Relaxed structures from a DFT study of interstitial H near the interface of amorphous HfO2 on amorphous InGaZn4O7

They can include metastable forms and reference structures, such as a clean host or a free molecule. Learned potentials proposed many of the starting structures, and made any amorphous part.

A periodic cell (Ga11HHf40In11O157Zn44, net moment 1 μB), relaxed in r2SCAN:
264
Lattice="11 0 0 0 11 0 0 0 26.5684" pbc="T T T"
O 4.367 8.707 0.305
O 0.11 7.247 0.573
O 3.011 6.577 0.709
O 9.707 9.532 0.817
In 1.485 2.543 0.865
O 6.803 9.039 0.862
Zn 2.377 8.411 0.952
Zn 0.083 10.883 0.991
Zn 7.283 7.144 1.133
O 6.16 5.545 1.26
O 5.187 0.083 1.471
Zn 5.864 1.923 1.465
O 1.356 4.523 1.453
O 1.779 10.066 1.487
In 7.985 10.596 1.526
O 10.833 1.641 1.96
Zn 3.317 0.072 2.116
O 7.769 1.59 2.114
Zn 4.421 6.038 2.068
Zn 10.2 7.978 2.192
Zn 5.265 9.199 2.176
O 2.604 1.829 2.481
O 5.285 3.366 2.589
O 8.886 4.202 2.607
Ga 9.272 2.442 2.689
Zn 6.881 4.436 2.696
O 8.462 7.232 2.731
O 5.32 7.537 3.029
Zn 1.415 5.19 3.216
Zn 0.907 1.71 3.721
O 3.371 5.502 3.684
O 0.093 6.516 3.697
O 7.551 10.262 3.668
In 3.661 3.184 3.784
O 4.159 10.295 3.834
O 10.279 9.179 3.877
H 5.347 7.53 4.009
In 9.054 5.676 4.125
Zn 5.873 0.141 4.337
Zn 8.12 8.513 4.258
O 9.853 1.825 4.413
O 1.627 3.498 4.379
Zn 9.455 10.895 4.468
O 7.092 4.815 4.632
O 2.256 8.242 4.586
Ga 0.408 8.009 4.773
O 1.535 0.319 5.027
O 4.993 1.954 4.983
Ga 3.356 6.755 5.078
Ga 2.865 9.96 5.091
Zn 6.318 3.286 5.443
O 8.23 7.168 5.625
O 5.004 7.313 5.695
Zn 0.951 4.549 5.901
O 9.997 4.893 5.883
Zn 9.519 2.969 6.062
Zn 6.518 6.061 6.121
O 8.983 10.502 6.269
O 6.035 10.78 6.33
O 2.31 5.92 6.424
Ga 1.251 1.258 6.595
O 0.102 7.882 6.586
O 7.727 2.392 6.732
Zn 4.677 1.21 6.76
Zn 5.344 8.943 6.776
O 3.388 9.581 6.841
O 0.406 2.86 6.902
O 5.331 4.45 6.863
Ga 7.651 0.486 6.993
In 9.438 6.558 7.312
Zn 10.232 9.54 7.37
O 2.885 1.172 7.469
Zn 3.722 5.124 7.646
O 0.365 0.121 7.753
Zn 1.758 7.395 7.82
O 7.631 5.491 7.948
O 6.331 8.277 8.34
In 6.616 3.586 8.394
Ga 2.629 10.413 8.442
O 5.265 1.962 8.491
Zn 0.626 3.834 8.676
O 10.809 5.621 8.691
O 7.657 0.237 8.796
O 9.415 8.355 8.755
O 2.579 4.075 8.95
O 3.459 6.807 8.876
O 1.537 8.967 8.941
Zn 3.334 2.286 9.207
Ga 0.27 0.892 9.442
Zn 4.597 8.307 9.435
In 6.725 6.412 9.596
O 4.185 10.202 9.589
Zn 5.721 0.499 9.662
O 10.669 2.56 9.781
In 7.7 9.302 9.8
O 2.053 0.718 9.885
O 5.328 4.855 10.014
Zn 8.252 1.332 10.44
O 7.381 3.109 10.413
Ga 10.306 5.896 10.434
In 10.948 8.926 10.35
O 10.101 10.864 10.372
In 3.286 5.454 10.512
O 8.45 6.106 10.848
O 6.038 7.963 10.843
O 4.095 2.07 11.044
O 0.539 7.079 11.113
O 6.908 10.955 11.135
Zn 5.587 3.329 11.358
O 8.941 8.848 11.506
In 3.32 10.943 11.526
Zn 8.429 4.258 11.63
Zn 10.781 2.606 11.746
O 10.425 4.53 11.695
O 1.566 9.768 11.962
O 2.268 4.565 12.124
O 3.715 6.855 12.141
Zn 2.075 7.934 12.192
Zn 9.388 10.62 12.237
O 9.092 1.596 12.296
Zn 2.761 2.635 12.4
Zn 8.309 7.354 12.532
Ga 5.178 7.93 12.55
O 4.697 9.709 12.601
O 1.019 1.817 12.974
Zn 6.357 10.777 12.966
Zn 0.552 5.454 13.057
O 5.148 4.005 13.167
O 6.551 7.03 13.422
O 3.731 0.93 13.46
O 8.191 4.115 13.564
Zn 3.489 5.116 13.629
Zn 1.038 10.859 13.69
O 6.554 1.617 13.799
O 1.386 7.12 13.806
Ga 8.282 2.281 13.858
O 9.556 6.665 13.879
O 10.194 9.979 13.88
Zn 6.486 5.086 13.972
Zn 10.746 8.133 14.325
O 7.138 9.594 14.313
O 2.959 3.196 14.411
O 10.932 4.278 14.64
Zn 4.075 10.258 14.608
Hf 4.813 2.235 14.679
O 4.511 8.214 14.771
O 2.181 9.735 14.902
Hf 1.132 2.695 14.973
O 9.323 1.544 15.187
Hf 9.286 5.27 15.346
O 3.111 5.761 15.444
Hf 2.576 7.721 15.44
Hf 8.735 10.341 15.366
Hf 6.497 7.853 15.533
O 0.976 0.867 15.608
O 7.263 5.903 15.612
O 4.762 0.693 16.03
O 5.109 3.77 16.044
O 8.472 8.355 16.111
O 8.206 3.776 16.24
O 0.638 7.98 16.174
O 7.531 0.486 16.538
O 10.229 10.031 16.637
O 1.829 3.32 16.811
Hf 1.302 10.289 16.869
O 5.385 6.575 17.037
O 5.884 9.109 17.03
Hf 3.394 4.625 17.105
O 9.828 6.046 17.134
Hf 8.735 2.078 17.219
O 2.893 8.781 17.218
Hf 6.604 4.731 17.375
Hf 10.076 8.061 17.456
Hf 5.849 0.077 17.66
O 1.945 0.707 18.09
O 10.256 3.538 18.074
Hf 4.467 7.935 18.205
O 10.163 1.058 18.301
O 7.249 2.872 18.334
O 2.969 6.222 18.301
Hf 0.916 2.322 18.507
O 4.89 4.278 18.504
O 7.691 5.815 18.746
O 0.299 9.421 18.666
O 8.734 8.679 18.918
O 7.508 0.3 19.002
O 4.731 9.893 18.973
O 5.092 1.508 19.211
O 2.321 3.807 19.23
Hf 9.567 5.125 19.181
O 0.313 6.883 19.36
Hf 9.374 10.616 19.555
O 5.651 7.445 19.849
Hf 4.191 3.248 20.09
Hf 1.878 5.697 20.064
Hf 7.215 2 20.302
Hf 7.666 7.716 20.316
O 8.652 3.656 20.378
Hf 1.067 8.77 20.372
O 0.633 2.023 20.524
O 2.39 10.322 20.538
Hf 4.345 10.992 20.543
O 2.794 7.603 20.563
O 10.96 4.699 20.748
O 8.991 1.13 20.845
O 8.996 6.427 20.938
O 5.906 3.428 21.105
O 10.889 10.36 21.065
O 3.322 1.685 21.184
O 3.595 5.049 21.181
O 8.366 9.523 21.288
O 6.169 0.523 21.418
Hf 10.007 2.754 21.566
Hf 4.685 7.42 21.67
Hf 1.577 0.718 21.812
O 4.692 9.477 21.896
O 10.946 8.028 22.105
O 6.703 8.024 22.195
O 1.43 6.025 22.329
Hf 10.265 5.907 22.436
O 7.87 2.559 22.653
O 5.724 5.91 22.652
Hf 6.544 10.085 22.737
Hf 9.851 9.905 22.833
Hf 6.564 4.105 22.947
O 10.854 1.19 22.95
O 1.79 3.399 23.028
O 1.718 9.754 23.002
O 10.31 3.966 23.197
Hf 3.037 4.801 23.157
O 8.288 5.534 23.423
O 3.556 7.333 23.372
Hf 1.52 7.77 23.513
O 8.262 10.931 23.534
O 4.655 3.523 23.625
O 2.355 1.077 23.754
O 8.785 8.352 23.849
Hf 7.126 7.094 24.11
O 5.706 0.58 24.198
Hf 0.562 2.543 24.47
O 10.976 6.751 24.524
Hf 7.78 1.566 24.629
O 5.877 8.829 24.554
O 10.83 9.651 24.69
Hf 4.048 1.949 24.834
O 7.192 3.624 24.941
Zn 9.149 4.204 24.9
O 2.556 5.762 24.924
Hf 1.836 10.521 24.96
O 9.55 2.154 25.098
O 5.614 6.137 25.257
O 2.2 8.498 25.346
Hf 4.022 7.276 25.479
O 2.414 2.953 25.615
O 3.65 0.076 25.746
O 10.995 4.17 25.734
Hf 9.841 8.138 25.672
O 8.211 6.995 25.935
O 0.799 0.942 26.001
Hf 5.565 10.263 26.024
O 7.306 0.383 26.223
O 5.141 2.608 26.343
Zn 5.932 4.412 26.261
Hf 1.137 5.673 26.392

A periodic cell (Ga11HHf40In11O157Zn44, charge +1), relaxed in r2SCAN:
264
Lattice="11 0 0 0 11 0 0 0 26.5684" pbc="T T T"
O 4.385 8.592 0.148
O 10.931 7.096 0.559
O 2.925 6.467 0.662
In 1.446 2.502 0.845
Zn 7.115 7.041 0.844
O 9.706 9.469 0.904
O 6.758 8.926 0.953
Zn 0.144 10.771 1.051
O 6.105 5.485 1.315
Zn 5.892 1.764 1.435
Zn 2.843 8.348 1.45
O 1.269 4.465 1.478
O 1.833 9.936 1.545
In 7.978 10.476 1.609
O 5.17 10.943 1.551
O 10.835 1.555 2.042
Zn 4.367 5.985 1.977
Zn 3.311 0.044 2.154
Zn 10.217 7.954 2.183
O 7.776 1.378 2.405
O 2.616 1.846 2.475
Zn 5.488 9.132 2.535
O 5.413 3.198 2.613
O 8.395 7.077 2.582
O 8.886 4.094 2.72
Zn 6.914 4.354 2.7
Ga 9.28 2.324 2.816
O 4.216 7.768 2.892
H 7.846 7.742 3.023
Zn 1.441 5.161 3.22
O 3.423 5.395 3.623
O 0.06 6.516 3.632
O 7.066 9.838 3.632
Zn 0.983 1.842 3.708
In 3.729 3.195 3.743
O 10.203 9.156 3.94
O 4.01 10.553 4.009
In 9.053 5.665 4.171
Zn 5.809 0.232 4.358
O 1.707 3.518 4.447
O 9.973 1.869 4.552
O 7.081 4.907 4.628
Ga 3.604 7.021 4.627
O 2.17 8.344 4.579
Zn 10.222 10.942 4.741
Ga 0.383 7.95 4.773
O 5.038 2.048 5.038
Zn 8.211 8.993 4.952
O 1.287 0.295 5.101
Ga 2.749 10.016 5.164
Zn 6.364 3.368 5.47
O 8.296 7.213 5.63
O 5.05 7.384 5.716
Zn 1.075 4.695 5.934
O 10.064 4.969 5.896
Zn 9.595 3.065 6.145
Zn 6.514 6.146 6.12
O 8.94 10.406 6.16
O 2.403 6.105 6.255
O 6.061 10.836 6.361
Ga 1.21 1.382 6.64
O 0.092 7.924 6.577
O 7.785 2.441 6.736
Zn 4.703 1.285 6.77
Zn 5.346 8.988 6.76
O 0.497 3.028 6.939
O 5.346 4.499 6.874
O 3.308 9.495 6.886
Ga 7.704 0.541 6.972
O 2.873 1.134 7.394
In 9.466 6.594 7.351
Zn 3.719 5.311 7.495
Zn 10.351 9.577 7.469
Zn 2.002 7.676 7.553
O 0.062 0.392 7.691
O 7.614 5.562 7.947
O 6.358 8.361 8.344
In 6.579 3.671 8.422
O 5.249 2.015 8.496
Ga 2.672 10.479 8.467
Zn 0.66 3.907 8.741
O 10.691 5.58 8.736
O 7.715 0.296 8.77
O 3.476 6.933 8.845
O 9.411 8.4 8.755
O 1.376 9.161 8.758
O 2.624 4.166 8.882
Zn 3.333 2.375 9.205
Ga 0.238 0.961 9.449
Zn 4.651 8.37 9.467
In 6.75 6.479 9.617
O 4.19 10.258 9.595
Zn 5.736 0.573 9.669
O 2.045 0.798 9.823
O 10.681 2.631 9.828
In 7.724 9.365 9.805
O 5.348 4.916 10.01
Zn 8.271 1.382 10.44
O 7.373 3.149 10.402
In 10.966 8.969 10.363
O 10.11 10.901 10.385
In 3.29 5.533 10.453
Ga 10.3 5.935 10.473
O 8.446 6.14 10.874
O 6.068 8.019 10.861
O 4.097 2.103 11.027
O 0.584 7.118 11.045
O 6.913 10.999 11.108
Zn 5.58 3.382 11.364
O 8.957 8.882 11.505
In 3.321 10.997 11.533
Zn 8.425 4.29 11.643
O 10.425 4.575 11.732
Zn 10.774 2.651 11.789
O 1.58 9.793 11.899
O 2.296 4.599 12.072
O 3.727 6.907 12.082
Zn 2.085 7.962 12.181
O 9.083 1.623 12.295
Zn 9.408 10.653 12.253
Zn 2.756 2.674 12.395
Zn 8.309 7.403 12.555
Ga 5.174 7.964 12.589
O 4.71 9.753 12.578
O 1.026 1.828 12.968
Zn 6.375 10.793 12.957
Zn 0.564 5.458 13.086
O 5.142 4.025 13.159
O 3.709 0.954 13.449
O 6.558 7.031 13.414
O 8.178 4.117 13.561
Zn 3.483 5.125 13.616
Zn 1.038 10.883 13.7
O 6.539 1.628 13.784
O 1.393 7.125 13.77
Ga 8.269 2.287 13.873
O 9.561 6.669 13.876
O 10.212 9.982 13.872
Zn 6.478 5.093 13.98
Zn 10.749 8.133 14.334
O 7.168 9.59 14.278
O 2.953 3.217 14.393
O 10.93 4.271 14.635
Zn 4.075 10.272 14.6
Hf 4.804 2.244 14.682
O 4.523 8.214 14.705
O 2.18 9.729 14.868
Hf 1.14 2.702 14.991
O 9.316 1.527 15.181
Hf 9.278 5.265 15.342
O 3.106 5.763 15.434
Hf 2.581 7.721 15.415
Hf 8.745 10.329 15.374
Hf 6.512 7.848 15.528
O 0.985 0.865 15.605
O 7.262 5.897 15.612
O 4.76 0.688 16.012
O 5.104 3.773 16.033
O 8.471 8.345 16.11
O 8.196 3.759 16.224
O 0.648 7.932 16.153
O 7.533 0.461 16.546
O 10.256 9.995 16.616
O 1.836 3.32 16.815
Hf 1.314 10.278 16.868
O 5.368 6.562 17.01
O 5.873 9.099 17.01
Hf 3.386 4.645 17.123
O 9.811 6.021 17.126
Hf 8.731 2.068 17.22
O 2.905 8.776 17.179
Hf 6.597 4.71 17.373
Hf 10.102 8.027 17.464
Hf 5.839 0.066 17.665
O 1.943 0.694 18.091
O 10.243 3.509 18.068
Hf 4.467 7.919 18.187
O 10.147 1.022 18.295
O 7.238 2.852 18.327
O 2.969 6.228 18.329
Hf 0.902 2.3 18.519
O 4.881 4.259 18.499
O 0.339 9.376 18.64
O 7.674 5.81 18.742
O 8.75 8.654 18.917
O 7.478 0.268 19.012
O 4.722 9.871 18.97
O 5.083 1.481 19.211
O 2.303 3.791 19.234
Hf 9.555 5.1 19.187
O 0.272 6.822 19.32
Hf 9.348 10.596 19.565
O 5.616 7.4 19.833
Hf 4.177 3.217 20.086
Hf 1.828 5.659 20.094
Hf 7.192 1.969 20.309
Hf 7.647 7.672 20.281
O 8.63 3.622 20.388
Hf 1.055 8.759 20.377
O 0.611 1.982 20.52
O 2.729 7.553 20.647
O 2.381 10.297 20.577
Hf 4.341 10.954 20.562
O 10.926 4.658 20.747
O 8.965 1.105 20.85
O 8.963 6.39 20.938
O 5.886 3.394 21.114
O 10.86 10.325 21.051
O 3.32 1.657 21.185
O 3.571 4.99 21.203
O 8.332 9.502 21.29
O 6.146 0.505 21.441
Hf 9.992 2.723 21.574
Hf 4.671 7.348 21.669
Hf 1.568 0.709 21.841
O 4.695 9.418 21.893
O 10.946 7.956 22.06
O 6.692 7.963 22.151
O 1.394 5.907 22.325
Hf 10.204 5.875 22.465
O 7.851 2.504 22.691
O 5.733 5.861 22.673
Hf 6.581 10.017 22.711
Hf 9.873 9.845 22.844
O 1.721 3.212 22.948
O 10.824 1.128 22.956
Hf 6.533 4.032 22.972
O 1.595 9.703 23.014
Hf 2.937 4.642 23.144
O 10.294 3.916 23.214
O 8.262 5.445 23.428
O 3.565 7.274 23.376
Hf 1.535 7.688 23.452
O 4.613 3.455 23.645
O 8.267 10.853 23.578
O 2.36 0.962 23.79
O 8.838 8.225 23.759
Hf 7.095 7.045 24.049
O 5.71 0.568 24.257
Hf 0.517 2.453 24.488
O 10.963 6.699 24.488
O 6.063 8.87 24.52
Hf 7.747 1.478 24.665
O 10.748 9.666 24.759
Hf 4.039 1.853 24.855
Zn 9.116 4.121 24.9
O 2.46 5.647 24.867
O 7.156 3.548 24.983
Hf 1.815 10.408 25.002
O 9.528 2.074 25.125
O 5.605 6.121 25.295
O 2.129 8.393 25.287
Hf 3.892 7.144 25.474
O 2.374 2.893 25.583
Hf 9.846 8.068 25.628
O 10.965 4.087 25.749
O 3.642 10.997 25.788
O 8.198 6.943 25.854
O 0.803 0.86 26.067
Hf 5.542 10.166 26.063
Zn 5.849 4.35 26.244
O 7.266 0.372 26.356
O 5.069 2.562 26.403
Hf 1.074 5.627 26.397

A periodic cell (Ga11HHf40In11O157Zn44, charge -1), relaxed in r2SCAN:
264
Lattice="11 0 0 0 11 0 0 0 26.5684" pbc="T T T"
O 4.382 8.643 0.224
O 0.035 7.173 0.549
O 2.98 6.546 0.677
O 6.821 9.008 0.806
O 9.72 9.5 0.816
In 1.493 2.512 0.854
Zn 2.493 8.418 0.971
Zn 0.086 10.859 1.01
Zn 7.308 7.125 1.121
O 6.162 5.546 1.281
Zn 5.898 1.83 1.446
O 1.343 4.491 1.438
O 5.145 0.02 1.466
O 1.79 10.042 1.459
In 8.016 10.54 1.558
O 10.843 1.615 1.978
Zn 4.404 6.028 2
Zn 3.307 0.034 2.161
O 7.791 1.493 2.227
Zn 10.165 7.926 2.182
Zn 5.543 9.27 2.373
O 2.619 1.832 2.481
O 5.338 3.291 2.547
O 8.879 4.152 2.656
Zn 6.893 4.387 2.695
Ga 9.284 2.39 2.76
O 8.416 7.273 2.757
O 4.924 7.627 3.049
Zn 1.419 5.161 3.205
O 7.106 10.006 3.524
O 3.395 5.45 3.623
O 0.081 6.494 3.635
Zn 0.969 1.8 3.711
In 3.714 3.203 3.764
H 5.417 7.454 3.872
O 10.3 9.158 3.874
O 4.028 10.453 3.942
In 9.013 5.718 4.123
Zn 5.801 0.207 4.379
O 1.677 3.516 4.401
O 9.952 1.853 4.477
O 2.252 8.228 4.515
Zn 8.221 8.721 4.464
O 7.058 4.871 4.619
Ga 0.425 7.938 4.745
Zn 10.15 10.917 4.702
O 5.024 2.01 5.002
Ga 3.438 6.78 4.955
O 1.3 0.232 5.056
Ga 2.773 9.934 5.131
Zn 6.369 3.321 5.468
O 8.272 7.197 5.655
O 5.042 7.293 5.711
Zn 0.994 4.607 5.907
O 10.023 4.928 5.858
Zn 9.55 3.022 6.097
O 8.897 10.322 6.066
Zn 6.548 6.081 6.165
O 2.371 5.982 6.345
O 6.001 10.784 6.362
Ga 1.198 1.288 6.616
O 0.137 7.901 6.561
O 7.764 2.361 6.706
Zn 5.348 8.928 6.748
Zn 4.688 1.274 6.763
Ga 7.69 0.441 6.907
O 0.455 2.934 6.916
O 5.34 4.439 6.886
O 3.29 9.417 6.865
In 9.47 6.551 7.319
O 2.862 1.071 7.384
Zn 10.211 9.527 7.355
Zn 3.718 5.168 7.603
O 0.095 0.263 7.689
Zn 1.934 7.601 7.654
O 7.638 5.491 7.944
O 6.343 8.281 8.332
In 6.625 3.577 8.4
O 5.225 1.97 8.512
Ga 2.678 10.421 8.454
O 7.705 0.222 8.727
Zn 0.626 3.845 8.706
O 10.727 5.566 8.726
O 9.424 8.362 8.747
O 2.587 4.094 8.929
O 3.455 6.855 8.861
O 1.459 9.076 8.87
Zn 3.323 2.31 9.217
Ga 0.24 0.9 9.424
Zn 4.631 8.313 9.429
Zn 5.769 0.481 9.599
In 6.727 6.402 9.598
O 4.201 10.211 9.592
O 2.043 0.751 9.824
O 10.652 2.567 9.808
In 7.713 9.297 9.782
O 5.316 4.864 10.04
In 10.94 8.925 10.332
Zn 8.29 1.335 10.4
O 7.373 3.095 10.422
O 10.103 10.871 10.392
In 3.27 5.483 10.487
Ga 10.295 5.894 10.461
O 6.048 7.968 10.845
O 8.437 6.103 10.876
O 4.058 2.081 11.068
O 0.548 7.087 11.1
O 6.932 10.961 11.095
Zn 5.571 3.331 11.356
O 8.944 8.845 11.507
In 3.335 10.973 11.522
Zn 8.418 4.248 11.636
O 10.416 4.535 11.732
Zn 10.767 2.606 11.762
O 1.59 9.792 11.952
O 2.261 4.589 12.123
O 3.712 6.864 12.152
Zn 2.072 7.948 12.181
Zn 9.38 10.617 12.24
O 9.083 1.593 12.306
Zn 2.734 2.664 12.405
Zn 8.297 7.356 12.532
Ga 5.178 7.941 12.536
O 4.712 9.726 12.599
Zn 6.379 10.778 12.933
O 1.01 1.824 12.993
Zn 0.568 5.453 13.065
O 5.146 3.999 13.179
O 6.537 7.036 13.431
O 3.714 0.931 13.483
O 8.186 4.114 13.581
Zn 3.5 5.135 13.614
Zn 1.043 10.865 13.682
O 6.544 1.606 13.798
O 1.376 7.137 13.799
Ga 8.27 2.276 13.858
O 9.537 6.673 13.894
O 10.197 9.987 13.885
Zn 6.482 5.09 13.97
Zn 10.734 8.138 14.318
O 7.14 9.597 14.306
O 2.953 3.209 14.416
Zn 4.076 10.262 14.605
Hf 4.805 2.235 14.676
O 10.935 4.287 14.658
O 4.501 8.231 14.783
O 2.171 9.748 14.91
Hf 1.131 2.701 14.982
O 9.306 1.545 15.196
Hf 9.276 5.266 15.343
O 3.106 5.771 15.439
Hf 2.566 7.729 15.431
Hf 8.729 10.343 15.366
Hf 6.492 7.854 15.529
O 0.959 0.879 15.631
O 7.254 5.903 15.618
O 4.761 0.701 16.041
O 5.106 3.771 16.048
O 8.46 8.358 16.114
O 0.628 7.977 16.17
O 8.195 3.777 16.255
O 7.526 0.477 16.548
O 10.22 10.027 16.641
O 1.834 3.322 16.822
Hf 1.29 10.287 16.87
O 5.37 6.565 17.034
O 5.877 9.102 17.033
Hf 3.394 4.632 17.097
O 9.812 6.04 17.135
Hf 8.727 2.075 17.225
O 2.877 8.773 17.219
Hf 6.595 4.725 17.377
Hf 10.068 8.053 17.454
Hf 5.841 0.071 17.664
O 1.941 0.695 18.1
O 10.252 3.529 18.072
Hf 4.454 7.927 18.198
O 10.151 1.049 18.308
O 7.237 2.862 18.341
O 2.961 6.212 18.309
Hf 0.911 2.311 18.509
O 4.879 4.271 18.507
O 0.292 9.406 18.664
O 7.679 5.816 18.755
O 8.726 8.667 18.918
O 7.495 0.287 19.012
O 4.719 9.882 18.973
O 5.084 1.494 19.216
O 2.308 3.79 19.245
Hf 9.562 5.115 19.182
O 0.298 6.86 19.351
Hf 9.361 10.603 19.558
O 5.631 7.424 19.838
Hf 4.182 3.231 20.086
Hf 1.86 5.678 20.071
Hf 7.204 1.984 20.314
Hf 7.652 7.688 20.3
O 8.645 3.639 20.378
Hf 1.058 8.756 20.371
O 0.623 2.002 20.521
O 2.382 10.305 20.546
O 2.773 7.582 20.577
Hf 4.339 10.973 20.551
O 10.947 4.68 20.744
O 8.98 1.113 20.852
O 8.988 6.412 20.936
O 5.893 3.415 21.106
O 10.877 10.342 21.062
O 3.316 1.667 21.185
O 3.584 5.027 21.187
O 8.349 9.509 21.288
O 6.156 0.507 21.427
Hf 10.002 2.738 21.564
Hf 4.677 7.386 21.664
Hf 1.569 0.704 21.819
O 4.692 9.448 21.888
O 10.943 8.003 22.088
O 6.698 7.988 22.171
O 1.416 5.985 22.322
Hf 10.242 5.889 22.447
O 5.716 5.884 22.648
O 7.848 2.535 22.656
Hf 6.551 10.047 22.73
Hf 9.846 9.88 22.833
O 10.838 1.161 22.947
O 1.753 3.334 22.988
Hf 6.545 4.075 22.96
O 1.695 9.728 23.002
Hf 2.996 4.735 23.148
O 10.294 3.944 23.194
O 8.272 5.497 23.414
O 3.55 7.319 23.363
Hf 1.514 7.739 23.498
O 4.631 3.484 23.619
O 8.257 10.897 23.554
O 2.345 1.039 23.758
O 8.788 8.306 23.819
Hf 7.115 7.067 24.098
O 5.711 0.559 24.208
Hf 0.544 2.503 24.473
O 10.957 6.722 24.493
O 5.921 8.819 24.517
Hf 7.756 1.528 24.648
O 10.806 9.634 24.691
Hf 4.052 1.9 24.838
Zn 9.134 4.168 24.898
O 2.521 5.72 24.892
O 7.182 3.595 24.955
Hf 1.824 10.482 24.968
O 9.537 2.119 25.094
O 5.608 6.095 25.248
O 2.164 8.452 25.337
Hf 3.999 7.218 25.449
O 2.406 2.924 25.592
O 3.643 0.029 25.733
O 10.983 4.138 25.721
Hf 9.832 8.105 25.659
O 8.202 6.96 25.913
O 0.789 0.915 26.001
Hf 5.56 10.204 26.046
O 7.285 0.398 26.279
O 5.132 2.578 26.345
Zn 5.924 4.383 26.287
Hf 1.115 5.647 26.387
